Relaxed point defects in Al2BeSiN4 (Pmn21)

Each is one defect in a periodic cell, named by the atoms that it adds and removes. Nearby atoms may have rearranged, and its site needn't be the most stable one. Unless it was free, the lattice is the bulk crystal's, which may come from another functional.

One interstitial Si atom (Al32Be16N64Si17, charge +3, atomic moments summing to 0.5 μB), loosely relaxed in r2SCAN:
129
Lattice="-5.999 0 9.6468 5.999 0 9.6468 -5.999 10.3764 0" pbc="T T T"
N -3.006 4.381 1.747
N -6.019 9.618 1.806
N -1.486 1.686 1.858
N -4.552 6.88 1.928
Si -0.024 0.882 2.376
Al -1.503 3.491 2.374
Be -2.98 6 2.404
Al -4.53 8.7 2.371
N -0.038 0.865 4.13
N -3.022 0.793 4.21
N -2.964 5.953 4.194
N -4.458 3.537 4.298
N -1.53 3.525 4.273
N -7.607 8.719 4.274
N -4.422 8.695 4.362
Al -4.499 6.776 4.65
Si -2.87 9.587 4.707
Be -6.379 9.751 4.73
Al -1.541 1.746 4.799
Al 1.493 1.72 4.78
Si -2.978 4.33 4.803
Be 0.017 4.351 4.845
Al -1.465 6.876 4.786
Si -4.703 8.828 6.121
N -4.79 7.133 6.544
N -3.135 9.527 6.481
N -6.098 9.666 6.487
N -2.958 4.372 6.564
N 0.033 4.389 6.622
N -5.99 4.483 6.603
N -1.305 6.816 6.649
N -9.031 9.586 6.585
N -4.57 1.705 6.706
N -1.471 1.677 6.693
N 1.455 1.66 6.678
N -7.537 6.893 6.703
Si -0.01 0.893 7.231
Al -4.505 3.522 7.21
Al -1.458 3.452 7.219
Al 1.527 3.47 7.223
Be -2.517 5.79 7.246
Si 0.117 6.006 7.236
Si -6.109 6.086 7.228
Al -1.494 8.637 7.212
Al -7.558 8.684 7.247
Be -3.031 0.839 7.254
Be 2.952 0.859 7.262
Al -3.61 7.619 7.932
N -6.015 0.819 8.983
N -3.013 0.782 9.025
N -0.006 0.797 8.959
N 2.97 0.751 9.01
N -9.008 5.96 9.033
N -6.01 6.025 8.968
N -3.035 6.017 8.991
N 0.015 6.002 8.988
N -7.543 3.515 9.103
N -4.471 3.537 9.099
N -1.551 3.531 9.102
N 1.54 3.499 9.111
N -10.472 8.706 9.136
N -7.55 8.709 9.125
N -1.554 8.707 9.129
N -4.441 8.591 9.235
Al -4.513 1.715 9.616
Al -1.51 1.7 9.626
Al 1.487 1.696 9.643
Al 4.473 1.7 9.616
Be -6.026 4.346 9.646
Si -3.014 4.324 9.644
Si 2.993 4.338 9.646
Al -7.529 6.891 9.641
Be 0.013 4.358 9.661
Al -1.455 6.901 9.666
Al 1.511 6.893 9.656
Si -9.015 9.545 9.657
Be -6.008 9.535 9.652
Si -3.011 9.545 9.701
Be 0.009 9.576 9.665
Al -4.617 6.797 9.879
N -6.003 4.426 11.421
N -3.007 4.396 11.379
N -0.006 4.423 11.424
N -9.008 9.562 11.419
N -5.998 9.616 11.42
N -3.016 9.586 11.428
N -4.551 1.69 11.511
N -1.466 1.687 11.51
N 1.448 1.685 11.529
N -7.451 6.861 11.533
N -1.479 6.873 11.528
N -4.551 6.854 11.663
Be -2.999 0.858 12.032
Al -4.507 3.498 12.037
Al -1.502 3.496 12.034
Al 1.491 3.495 12.04
Si -0.031 6.029 12.048
Al -7.477 8.676 12.003
Al -1.525 8.688 12.031
Be 2.982 0.849 12.081
Si -0.01 0.859 12.056
Si -6.024 6.008 12.117
Be -2.999 6.005 12.115
Al -4.517 8.703 12.077
N -2.991 0.806 13.809
N -0.013 0.823 13.807
N -5.993 5.971 13.837
N -0.05 6.003 13.79
N -4.453 3.518 13.927
N -1.536 3.529 13.931
N -3.004 5.961 13.851
N -7.495 8.693 13.91
N -4.495 8.714 13.961
Al -1.495 1.735 14.45
Al 1.48 1.722 14.458
Si -2.999 4.346 14.473
Be -0.022 4.371 14.473
Al -4.496 6.889 14.454
Al -1.54 6.9 14.455
Be -5.978 9.57 14.483
Si -3.066 9.557 14.486
N -2.993 4.376 16.219
N -1.492 1.671 16.346
N -6.04 9.607 16.259
N -4.482 6.873 16.354
Si -0.022 0.857 16.884
Al -1.493 3.5 16.859
Be -3.013 6.023 16.897
Al -4.524 8.682 16.883

N in place of one Be atom (Al32Be15N65Si16, charge +1), loosely relaxed in r2SCAN:
128
Lattice="-5.999 0 9.6468 5.999 0 9.6468 -5.999 10.3764 0" pbc="T T T"
N -3.02 4.399 1.75
N -5.999 9.614 1.797
N -1.447 1.695 1.863
N -4.546 6.875 1.896
Al -1.539 3.487 2.349
Si 0 0.857 2.412
Be -3.035 6.03 2.45
Al -4.507 8.685 2.419
N -2.991 0.775 4.2
N 0 0.821 4.157
N -1.522 3.535 4.237
N -5.999 5.999 4.194
N -3.007 5.974 4.212
N -4.452 3.513 4.304
N -7.535 8.694 4.316
N -4.463 8.694 4.316
Al -1.497 1.713 4.799
Al 1.497 1.714 4.799
Si -2.99 4.349 4.818
Be 0 4.369 4.823
Al -4.504 6.886 4.845
Al -1.51 6.9 4.818
Si -3.007 9.535 4.84
Be -5.999 9.556 4.85
N -2.978 4.373 6.559
N 0 4.428 6.588
N -8.99 9.55 6.585
N -5.999 9.602 6.622
N -3.009 9.55 6.585
N -4.535 1.655 6.696
N -1.455 1.685 6.695
N 1.455 1.685 6.695
N -5.999 4.368 6.667
N -1.46 6.867 6.704
N -7.437 6.839 6.771
N -4.561 6.838 6.771
Si 0 0.85 7.238
Al -4.463 3.457 7.218
Al -1.48 3.492 7.227
Al 1.48 3.492 7.227
Si -5.999 5.969 7.25
Si 0 6.04 7.236
Al -7.489 8.677 7.241
Al -4.509 8.676 7.241
Al -1.498 8.679 7.229
Be -2.993 0.817 7.25
Be 2.993 0.818 7.25
Be -2.978 6.002 7.26
N -5.999 0.824 8.982
N -2.976 0.75 9.02
N 0.001 0.806 8.986
N 2.976 0.751 9.02
N -9.02 5.96 9.035
N -2.977 5.961 9.035
N 0.001 6.015 8.984
N -4.203 3.406 9.053
N -1.458 3.529 9.124
N 1.457 3.529 9.124
N -10.456 8.705 9.124
N -7.53 8.683 9.132
N -4.468 8.684 9.132
N -1.542 8.704 9.124
N -6 5.916 9.153
Al -4.476 1.674 9.619
Al -1.494 1.705 9.631
Al 1.495 1.706 9.631
Al 4.475 1.674 9.619
Si -2.907 4.338 9.647
Si 2.907 4.338 9.647
Al -1.482 6.902 9.647
Al 1.483 6.902 9.647
Be 0 4.359 9.661
Al -7.575 6.908 9.683
Al -4.424 6.908 9.683
Si -8.996 9.526 9.657
Si -3.002 9.527 9.657
Be -5.999 9.557 9.674
Be -0.001 9.559 9.668
N -6.002 4.556 9.791
N -6 4.555 11.26
N -2.98 4.399 11.397
N -9.009 9.574 11.406
N -5.999 9.62 11.444
N -2.989 9.574 11.406
N -4.552 1.695 11.509
N -1.462 1.688 11.529
N 1.462 1.687 11.529
N 0 4.429 11.458
N -7.477 6.909 11.549
N -4.52 6.909 11.549
N -1.453 6.875 11.543
Al -4.461 3.487 11.995
Be -2.995 0.834 12.075
Be 2.995 0.834 12.075
Si 0 0.864 12.063
Al -1.486 3.493 12.06
Al 1.486 3.493 12.061
Be -2.964 6.031 12.096
Si 0 6.041 12.085
Si -5.999 6.17 12.069
Al -7.505 8.725 12.069
Al -4.493 8.725 12.069
Al -1.492 8.685 12.066
N -3.008 0.775 13.846
N 0 0.822 13.809
N -5.999 6.014 13.784
N -4.477 3.535 13.883
N -2.991 5.974 13.859
N -1.547 3.513 13.951
N -7.542 8.711 13.952
N -4.456 8.711 13.953
Al -1.506 1.694 14.458
Al 1.506 1.694 14.458
Si -3.009 4.35 14.465
Be 0 4.351 14.495
Al -4.488 6.9 14.464
Al -1.495 6.886 14.492
Si -2.992 9.535 14.487
Be -5.999 9.56 14.498
N -3.022 4.373 16.206
N -1.464 1.655 16.343
N -5.999 9.599 16.266
N -4.539 6.867 16.351
Si 0 0.844 16.879
Al -1.537 3.457 16.864
Be -3.02 6.001 16.907
Al -4.501 8.679 16.877
N -1.796 3.406 18.7

N in place of one Be atom (Al32Be15N65Si16, charge +3), loosely relaxed in r2SCAN:
128
Lattice="-5.999 0 9.6468 5.999 0 9.6468 -5.999 10.3764 0" pbc="T T T"
N -2.99 4.387 1.767
N -5.998 9.604 1.799
N -1.448 1.682 1.882
N -4.537 6.867 1.889
Si 0 0.834 2.437
Al -1.54 3.454 2.404
Al -4.503 8.681 2.421
Be -3.022 6.037 2.453
N -2.999 0.769 4.208
N 0 0.816 4.173
N -5.999 6.003 4.174
N -3.002 5.966 4.211
N -4.454 3.51 4.301
N -1.526 3.521 4.273
N -7.539 8.697 4.315
N -4.459 8.697 4.315
Al -1.502 1.691 4.821
Al 1.503 1.692 4.82
Si -2.999 4.348 4.822
Be -0.001 4.348 4.842
Al -4.499 6.892 4.823
Al -1.5 6.885 4.804
Si -2.997 9.526 4.839
Be -5.999 9.552 4.852
N -6 4.41 6.583
N -3.004 4.375 6.58
N 0 4.407 6.622
N -9 9.562 6.587
N -5.998 9.616 6.622
N -2.998 9.562 6.586
N -4.54 1.686 6.731
N -1.463 1.679 6.709
N 1.464 1.679 6.708
N -1.453 6.856 6.698
N -7.446 6.856 6.757
N -4.552 6.855 6.757
Al -4.52 3.493 7.143
Si 0 0.859 7.245
Al -1.506 3.481 7.22
Al 1.505 3.481 7.219
Si -5.999 6 7.174
Be -2.978 6.016 7.243
Si 0.001 6.029 7.241
Al -7.491 8.697 7.226
Al -4.506 8.696 7.226
Al -1.495 8.675 7.22
Be -2.994 0.825 7.254
Be 2.994 0.824 7.254
N -5.999 0.795 8.99
N -3.018 0.79 9.034
N 0 0.842 8.996
N 3.018 0.789 9.034
N -9 5.984 9.025
N -2.997 5.984 9.026
N 0 5.993 8.995
N -1.647 3.498 9.113
N 1.646 3.499 9.113
N -5.999 5.807 9.079
N -10.456 8.703 9.117
N -7.524 8.703 9.121
N -4.474 8.704 9.122
N -1.542 8.701 9.117
N -7.323 3.628 9.161
N -4.681 3.63 9.162
Al -1.484 6.909 9.646
Al 1.484 6.91 9.645
Al -4.532 1.649 9.664
Al 4.532 1.648 9.665
Al -1.514 1.692 9.654
Al 1.515 1.691 9.653
N -5.999 4.398 9.66
Si -2.988 4.419 9.697
Be 0.001 4.415 9.699
Si 2.987 4.42 9.696
Al -7.556 6.924 9.656
Al -4.442 6.925 9.656
Si -9.005 9.533 9.658
Si -2.991 9.533 9.658
Be 0 9.529 9.673
Be -5.999 9.578 9.676
N -6 4.431 11.204
N -3.011 4.387 11.414
N 0 4.423 11.437
N -9.004 9.567 11.403
N -5.999 9.617 11.443
N -2.995 9.567 11.403
N -4.551 1.682 11.529
N -1.463 1.684 11.54
N 1.464 1.683 11.54
N -7.467 6.885 11.518
N -4.531 6.885 11.518
N -1.462 6.868 11.536
Al -4.46 3.454 12.05
Si -5.999 6.129 12.021
Be -2.984 0.818 12.09
Be 2.984 0.818 12.09
Si 0 0.858 12.072
Al -1.489 3.485 12.058
Al 1.489 3.484 12.059
Be -2.976 6.038 12.1
Si 0 6.049 12.072
Al -7.499 8.71 12.062
Al -4.5 8.71 12.062
Al -1.496 8.682 12.068
N -5.998 5.966 13.743
N 0 0.82 13.82
N -3 0.768 13.855
N -4.474 3.521 13.919
N -1.546 3.51 13.948
N -2.997 5.965 13.858
N -7.536 8.695 13.946
N -4.462 8.696 13.946
Be -0.001 4.365 14.446
Al -1.506 1.69 14.463
Al 1.506 1.691 14.463
Si -3.001 4.348 14.469
Al -4.498 6.885 14.45
Al -1.5 6.892 14.47
Si -3.001 9.526 14.486
Be -5.999 9.554 14.492
N -2.996 4.375 16.227
N -4.545 6.856 16.345
N -5.999 9.605 16.262
N -1.459 1.685 16.378
Al -1.48 3.492 16.79
Si 0 0.836 16.89
Be -3.021 6.016 16.89
Al -4.504 8.675 16.867

N in place of one Be atom (Al32Be15N65Si16, charge -1), loosely relaxed in r2SCAN:
128
Lattice="-5.999 0 9.6468 5.999 0 9.6468 -5.999 10.3764 0" pbc="T T T"
N -3.012 4.394 1.74
N -5.994 9.616 1.798
N -1.443 1.699 1.865
N -4.537 6.874 1.891
Si 0.007 0.865 2.408
Al -1.507 3.52 2.352
Be -3.004 6.026 2.45
Al -4.5 8.684 2.409
N -2.985 0.777 4.206
N 0.004 0.823 4.16
N -5.991 6.004 4.183
N -3.001 5.97 4.217
N -4.452 3.515 4.29
N -1.528 3.531 4.255
N -7.527 8.699 4.307
N -4.457 8.701 4.305
Al -1.492 1.719 4.805
Al 1.5 1.734 4.791
Si -2.993 4.345 4.826
Be 0.009 4.379 4.83
Al -4.496 6.889 4.835
Al -1.509 6.91 4.824
Si -3.005 9.543 4.84
Be -5.995 9.556 4.852
N -2.988 4.366 6.567
N 0.007 4.423 6.599
N -8.977 9.542 6.59
N -3.006 9.547 6.583
N -5.997 9.593 6.63
N -4.53 1.655 6.694
N -1.449 1.68 6.7
N 1.46 1.686 6.695
N -6.005 4.377 6.652
N -7.432 6.839 6.731
N -4.541 6.848 6.731
N -1.456 6.869 6.709
Si 0.007 0.844 7.241
Al -1.482 3.493 7.236
Si 0.008 6.038 7.238
Al -4.502 8.664 7.248
Al -1.492 8.677 7.234
Be -2.987 0.812 7.259
Be 3.007 0.815 7.254
Al -4.483 3.465 7.27
Al 1.503 3.496 7.257
Si -5.982 5.987 7.266
Be -2.984 6.004 7.263
Al -7.483 8.646 7.273
N -2.969 0.729 9.024
N 2.971 0.705 9.017
N -5.995 0.803 8.976
N 0.008 0.798 8.987
N -9.019 5.946 9.009
N -2.957 5.956 9.034
N 0.008 6.019 8.984
N -5.905 6.068 9.044
N -4.233 3.392 9.073
N -1.463 3.524 9.125
N 1.41 3.545 9.143
N -10.452 8.696 9.132
N -4.45 8.673 9.136
N -1.533 8.693 9.128
N -7.534 8.635 9.162
Al -4.472 1.683 9.607
Al -1.492 1.704 9.621
Al 1.518 1.719 9.611
Al 4.465 1.654 9.605
Si -2.946 4.318 9.631
Si 2.95 4.308 9.621
Al -1.475 6.889 9.644
Al 1.51 6.883 9.636
Be -0.011 4.358 9.662
Al -7.5 6.761 9.739
Al -4.415 6.893 9.688
Si -8.977 9.502 9.661
Be -6.002 9.526 9.674
Si -3.001 9.505 9.659
Be 0.011 9.553 9.663
N -6.556 4.931 9.93
N -2.969 4.405 11.388
N -6.01 4.573 11.386
N -9.004 9.578 11.412
N -5.99 9.619 11.447
N -2.984 9.567 11.41
N -4.541 1.687 11.509
N -1.451 1.687 11.523
N 1.475 1.686 11.52
N 0 4.433 11.458
N -1.443 6.879 11.539
N -7.475 6.93 11.62
N -4.524 6.907 11.566
Al -4.497 3.522 11.925
Al -1.49 3.498 12.044
Al 1.498 3.499 12.037
Be -3.008 0.839 12.067
Be 3.01 0.84 12.07
Si 0.014 0.866 12.052
Be -2.974 6.027 12.087
Si 0.008 6.042 12.078
Si -6.002 6.144 12.122
Al -7.499 8.728 12.073
Al -4.489 8.714 12.07
Al -1.485 8.685 12.061
N -3.009 0.78 13.842
N 0.013 0.824 13.798
N -5.988 6.039 13.847
N -2.987 5.981 13.845
N -4.479 3.54 13.857
N -1.547 3.514 13.934
N -7.537 8.728 13.963
N -4.446 8.719 13.956
Al -1.499 1.695 14.437
Si -3.017 4.351 14.442
Al 1.511 1.705 14.46
Be 0.001 4.354 14.504
Al -4.475 6.908 14.478
Al -1.489 6.885 14.485
Si -2.981 9.535 14.491
Be -5.993 9.564 14.5
N -3.025 4.378 16.173
N -1.449 1.632 16.303
N -5.988 9.591 16.266
N -4.53 6.871 16.356
Al -1.546 3.44 16.849
Si 0.005 0.841 16.873
Be -3 5.998 16.904
Al -4.492 8.674 16.888
N -1.972 3.236 18.573

N in place of one Be atom (Al32Be15N65Si16, charge -3), loosely relaxed in r2SCAN:
128
Lattice="-5.999 0 9.6468 5.999 0 9.6468 -5.999 10.3764 0" pbc="T T T"
N -3.013 4.38 1.735
N -5.999 9.615 1.784
N -1.457 1.675 1.886
N -4.544 6.872 1.871
Si -0.001 0.852 2.422
Al -1.514 3.494 2.361
Be -2.975 6.027 2.432
Al -4.508 8.688 2.385
N -6 5.998 4.126
N -2.99 0.773 4.23
N 0 0.807 4.175
N -2.986 5.934 4.17
N -4.459 3.509 4.282
N -1.539 3.499 4.269
N -7.533 8.708 4.262
N -4.465 8.709 4.262
Al -4.471 6.888 4.718
Al -1.495 1.701 4.825
Al 1.495 1.702 4.824
Si -2.992 4.332 4.817
Be -0.001 4.393 4.814
Al -1.504 6.895 4.788
Be -5.999 9.519 4.868
Si -3.027 9.524 4.872
N -7.544 6.813 6.533
N -4.453 6.814 6.533
N -2.984 4.343 6.553
N -6 4.416 6.628
N -0.001 4.411 6.6
N -8.943 9.516 6.618
N -3.056 9.516 6.618
N -4.545 1.655 6.695
N -1.445 1.655 6.716
N 1.446 1.655 6.715
N -1.459 6.858 6.697
N -5.999 9.543 6.652
Si -5.999 6.111 7.074
Al -1.489 3.473 7.235
Al 1.487 3.473 7.235
Be -3.022 5.996 7.213
Si 0 6.034 7.227
Al -1.518 8.667 7.23
Be -2.98 0.784 7.274
Si 0.001 0.79 7.259
Be 2.981 0.783 7.274
Al -4.495 3.482 7.257
Al -7.427 8.515 7.363
Al -4.572 8.514 7.364
N -5.999 6.862 8.533
N -2.994 0.746 9.036
N 2.994 0.746 9.036
N -5.999 0.802 8.99
N 0 0.792 9.005
N -4.238 3.368 9.046
N -8.972 5.939 9.013
N -3.027 5.938 9.013
N 0 6.018 8.981
N -1.467 3.517 9.123
N 1.469 3.517 9.125
N -10.468 8.697 9.129
N -1.531 8.697 9.129
N -7.587 8.692 9.231
N -4.411 8.693 9.231
Al -4.485 1.689 9.625
Al -1.504 1.694 9.625
Al 1.504 1.693 9.625
Al 4.485 1.689 9.625
Si -2.978 4.309 9.621
Be 0.002 4.349 9.643
Si 2.98 4.311 9.622
Al -1.536 6.879 9.616
Al 1.536 6.88 9.616
Al -7.37 6.698 9.736
Al -4.628 6.698 9.736
Si -9.002 9.521 9.678
Be -6 9.494 9.703
Si -2.997 9.521 9.679
Be -0.001 9.541 9.652
N -5.998 5.345 10.289
N -2.987 4.382 11.381
N 0 4.421 11.429
N -9.029 9.607 11.43
N -2.969 9.606 11.43
N -4.542 1.672 11.533
N -1.46 1.685 11.531
N 1.462 1.685 11.53
N -1.455 6.872 11.517
N -5.999 9.617 11.485
N -5.998 4.438 11.559
N -7.541 6.945 11.658
N -4.458 6.943 11.658
Al -4.484 3.492 12.006
Al -1.496 3.498 12.036
Al 1.495 3.498 12.036
Si 0 6.039 12.032
Si -6.001 6.119 12.01
Al -1.492 8.688 12.031
Be -3.022 0.832 12.092
Be 3.023 0.832 12.091
Si 0.001 0.861 12.069
Be -3.023 6.029 12.08
Al -7.527 8.725 12.072
Al -4.471 8.724 12.072
N 0.001 0.829 13.816
N -3.015 5.934 13.817
N -5.999 6.034 13.817
N -3.009 0.773 13.877
N -4.459 3.5 13.916
N -1.541 3.508 13.929
N -7.552 8.731 13.98
N -4.446 8.732 13.98
Al -4.495 6.896 14.436
Al -1.53 6.887 14.365
Al -1.504 1.699 14.468
Al 1.506 1.7 14.469
Si -3.007 4.332 14.466
Be 0 4.359 14.489
Si -2.971 9.523 14.519
Be -5.999 9.558 14.51
N -3.016 4.341 16.202
N -1.454 1.655 16.341
N -4.54 6.857 16.344
N -5.999 9.589 16.279
Si 0 0.839 16.889
Al -1.504 3.481 16.905
Be -2.978 5.997 16.859
Al -4.481 8.666 16.877
N -1.762 3.368 18.694

N in place of one Be atom (Al32Be15N65Si16, charge -5), loosely relaxed in r2SCAN:
128
Lattice="-5.999 0 9.6468 5.999 0 9.6468 -5.999 10.3764 0" pbc="T T T"
N -3.004 4.363 1.74
N -5.999 9.606 1.791
N -1.469 1.634 1.891
N -4.548 6.869 1.868
Si -0.001 0.844 2.434
Al -1.548 3.432 2.419
Be -2.941 6.015 2.422
Al -4.504 8.679 2.383
N -5.999 5.994 4.107
N -2.999 0.751 4.25
N 0 0.811 4.186
Be 0 4.371 4.209
N -2.981 5.898 4.159
N -1.665 3.412 4.322
N -4.502 3.505 4.294
N -7.534 8.708 4.254
N -4.465 8.708 4.255
Al -4.45 6.877 4.662
Si -3.023 4.313 4.843
Al -1.486 6.864 4.766
Al -1.51 1.675 4.868
Al 1.509 1.674 4.868
Be -5.999 9.525 4.87
Si -3.025 9.504 4.888
N -7.593 6.791 6.455
N -4.405 6.791 6.456
N -3.004 4.341 6.577
N -5.999 4.435 6.643
N -8.928 9.502 6.634
N -3.07 9.503 6.633
N -5.999 9.581 6.622
N -4.549 1.66 6.708
N 0.001 4.397 6.712
N -1.459 6.851 6.696
N -1.453 1.65 6.753
N 1.454 1.649 6.752
Si -5.999 6.154 6.968
Al -1.485 3.489 7.238
Al 1.486 3.488 7.239
Be -3.016 5.997 7.193
Si 0 6.013 7.226
Al -1.528 8.65 7.23
Be -2.968 0.77 7.291
Si 0 0.795 7.275
Be 2.968 0.771 7.291
Al -4.505 3.494 7.278
Al -7.354 8.464 7.379
Al -4.643 8.465 7.378
N -5.999 7.198 8.245
N -5.999 0.804 9
N 0 0.82 9.026
N -8.946 5.968 8.995
N -3.052 5.967 8.995
N 0.001 6.044 8.999
N -3.004 0.766 9.05
N 3.004 0.765 9.05
N -4.269 3.376 9.064
N -1.497 3.532 9.141
N 1.497 3.534 9.142
N -10.464 8.709 9.138
N -1.534 8.709 9.138
N -7.589 8.761 9.245
N -4.41 8.761 9.244
Al -4.492 1.699 9.641
Al -1.514 1.717 9.641
Al 1.515 1.718 9.64
Al 4.492 1.699 9.641
Si -3.017 4.339 9.63
Si 3.019 4.34 9.63
Be 0 4.364 9.63
Al -1.55 6.882 9.613
Al 1.55 6.883 9.614
Al -7.312 6.828 9.652
Al -4.686 6.83 9.651
Si -9.01 9.546 9.697
Be -6 9.536 9.725
Si -2.989 9.545 9.697
Be -0.001 9.54 9.658
N -5.998 5.693 10.119
N -2.996 4.364 11.387
N 0 4.415 11.426
N -9.025 9.601 11.446
N -2.975 9.6 11.446
N -4.53 1.633 11.537
N -1.452 6.869 11.514
N -5.999 9.606 11.506
N -1.458 1.679 11.551
N 1.458 1.679 11.55
N -7.591 6.929 11.65
N -4.408 6.928 11.649
Si -6 5.976 11.801
Al -1.496 3.501 12.04
Al 1.495 3.5 12.04
Si 0 6.036 12.014
Al -1.496 8.68 12.03
Be -3.021 0.81 12.112
Si 0 0.846 12.087
Be 3.021 0.809 12.111
Al -4.451 3.432 12.067
N -5.998 4.252 12.149
Be -3.058 6.015 12.069
Al -7.524 8.677 12.085
Al -4.475 8.676 12.084
N 0 0.815 13.833
N -3.019 5.898 13.805
N -5.999 6.083 13.779
N -3 0.751 13.897
N -1.498 3.504 13.941
N -4.334 3.412 13.969
N -7.554 8.722 13.999
N -4.444 8.721 13.998
Al -1.549 6.876 14.308
Al -4.514 6.864 14.414
Al -1.503 1.695 14.48
Al 1.504 1.696 14.479
Si -2.975 4.313 14.489
Be 0 4.346 14.474
Be -5.998 9.536 14.522
Si -2.974 9.505 14.536
N -2.995 4.341 16.223
N -4.54 6.851 16.344
N -5.999 9.585 16.296
N -1.45 1.659 16.355
Be -2.983 5.996 16.84
Si 0.001 0.837 16.899
Al -1.494 3.494 16.925
Al -4.471 8.65 16.877
N -1.728 3.376 18.711

N in place of one Be atom (Al32Be15N65Si16, charge +2, atomic moments summing to 0.7 μB), loosely relaxed in r2SCAN:
128
Lattice="-5.999 0 9.6468 5.999 0 9.6468 -5.999 10.3764 0" pbc="T T T"
N -3.01 4.397 1.756
N -5.999 9.612 1.796
N -1.446 1.695 1.866
N -4.544 6.873 1.895
Si 0 0.85 2.417
Al -1.543 3.475 2.371
Al -4.506 8.685 2.419
Be -3.033 6.034 2.453
N -2.992 0.772 4.201
N 0 0.818 4.159
N -1.521 3.53 4.247
N -5.999 5.998 4.192
N -3.006 5.97 4.214
N -4.452 3.512 4.306
N -7.535 8.693 4.316
N -4.463 8.693 4.316
Al -1.497 1.703 4.805
Al 1.497 1.704 4.805
Si -2.99 4.348 4.819
Be -0.001 4.364 4.828
Al -4.502 6.888 4.839
Al -1.508 6.896 4.815
Si -3.005 9.531 4.839
Be -5.999 9.554 4.849
N -2.983 4.372 6.565
N 0 4.425 6.595
N -8.991 9.552 6.585
N -5.999 9.602 6.62
N -3.007 9.552 6.585
N -4.533 1.661 6.704
N -1.456 1.681 6.697
N 1.457 1.681 6.697
N -5.999 4.374 6.651
N -1.46 6.864 6.704
N -7.437 6.838 6.772
N -4.561 6.838 6.772
Be -2.991 0.817 7.248
Si 0 0.848 7.236
Be 2.991 0.817 7.248
Al -4.475 3.462 7.183
Al -1.483 3.487 7.216
Al 1.482 3.486 7.216
Si -5.999 5.973 7.224
Si 0 6.039 7.237
Al -7.489 8.681 7.235
Al -4.509 8.681 7.235
Al -1.497 8.679 7.226
Be -2.976 6.005 7.255
N -5.999 0.824 8.982
N -2.985 0.766 9.023
N 0 0.811 8.986
N 2.985 0.767 9.023
N -9.014 5.97 9.034
N -2.983 5.971 9.034
N 0 6.005 8.988
N -4.294 3.463 9.074
N -1.507 3.515 9.115
N 1.507 3.516 9.115
N -10.457 8.706 9.121
N -7.528 8.689 9.128
N -4.47 8.691 9.128
N -1.542 8.706 9.121
N -5.999 5.854 9.157
Al -4.489 1.662 9.633
Al -1.494 1.696 9.639
Al 1.494 1.697 9.639
Al 4.489 1.662 9.633
Al -1.48 6.907 9.648
Al 1.48 6.908 9.648
Si -2.916 4.369 9.664
Be 0 4.374 9.672
Si 2.917 4.369 9.664
Al -7.576 6.921 9.682
Al -4.421 6.922 9.682
Si -9 9.531 9.657
Si -2.998 9.531 9.657
Be -5.999 9.562 9.674
Be 0 9.554 9.668
N -5.999 4.554 9.782
N -5.999 4.536 11.22
N -2.99 4.397 11.402
N -9.008 9.574 11.404
N -5.999 9.621 11.442
N -2.991 9.575 11.404
N -4.553 1.695 11.513
N -1.462 1.688 11.532
N 1.462 1.687 11.532
N 0 4.426 11.45
N -7.476 6.905 11.543
N -4.522 6.905 11.543
N -1.454 6.873 11.542
Al -4.456 3.474 12.019
Be -2.99 0.829 12.081
Be 2.99 0.829 12.081
Si 0 0.863 12.068
Al -1.486 3.491 12.064
Al 1.486 3.49 12.064
Be -2.966 6.035 12.1
Si 0 6.042 12.083
Si -5.999 6.172 12.06
Al -7.504 8.726 12.07
Al -4.495 8.726 12.07
Al -1.493 8.685 12.066
N -3.007 0.772 13.848
N 0 0.821 13.813
N -5.999 5.999 13.772
N -4.478 3.53 13.894
N -2.993 5.971 13.861
N -1.547 3.512 13.953
N -7.541 8.706 13.952
N -4.458 8.707 13.952
Al -1.507 1.69 14.457
Al 1.508 1.69 14.457
Si -3.009 4.349 14.466
Be 0 4.352 14.478
Al -4.491 6.897 14.462
Al -1.497 6.888 14.486
Si -2.994 9.531 14.486
Be -6 9.558 14.496
N -3.017 4.372 16.212
N -5.999 9.601 16.264
N -1.466 1.661 16.35
N -4.539 6.864 16.351
Al -1.525 3.462 16.83
Si 0 0.841 16.879
Be -3.023 6.005 16.902
Al -4.503 8.679 16.873
N -1.705 3.462 18.721
